Monoclinic PbZn2N2 from first principles

PbZn2N2 was derived from SrZn2N2 (P2/m; itself a randomly generated crystal) by replacing Sr by Pb.

Method
The geometry is from r2SCAN (VASP, 520 eV cutoff) under symmetry constraints. Values from PBEsol (GPAW) and the machine-learned potential PET-OMat-S follow a separate relaxation.

Computing times, on virtual CPUs of a shared Intel Xeon server
Method | k-points | One run
r2SCAN (VASP) | 9×11×7 | not given
r2SCAN (GPAW) | 9×11×7 | 12 min on 8 CPUs
PBEsol (GPAW) | 9×11×7 | 7 min on 6 CPUs
r2SCAN+D3(BJ) (VASP) | 9×11×7 | not given
PET-OMat-S | n/a | under 1 s on 1 CPU
One run is the wall time to compute the 5-atom cell from scratch, at fixed geometry with those k-points, plus any analysis of its bands, orbitals and charges, which differs between methods.

A machine-learned potential finds that this structure, once disturbed, distorts and gains at least 230 meV per atom. The density of states is a broadened average over interpolated bands, and can be 20% or more from the value at the Fermi level itself.

Structure
The crystal is monoclinic (P2/m). Its primitive cell in extended XYZ format, in Å:
5
Lattice="4.1109 0 0.0115 0 3.3334 0 -1.6133 0 5.4323" pbc="T T T"
N -0.807 0 2.716
N 2.055 1.667 0.006
Zn 3.015 0 0.822
Zn -0.517 0 4.621
Pb 1.249 1.667 2.722

Stability
At 0 K, PET-OMat-S finds it unstable, with imaginary vibration at the zone centre (down to 238i cm⁻¹). In r2SCAN it is unstable against its elements.

Properties
Property | r2SCAN | PBEsol | PET-OMat-S
Formation energy (eV/atom) | 0.458 | 0.499 | 0.498
Volume per atom (Å³) | 14.90 | 14.43 | 15.46
Bulk modulus (GPa) | n/a | n/a | 58
Density of states at E_F (states/eV per atom) | 0.17 | 0.23 | n/a

It has no band gap in r2SCAN.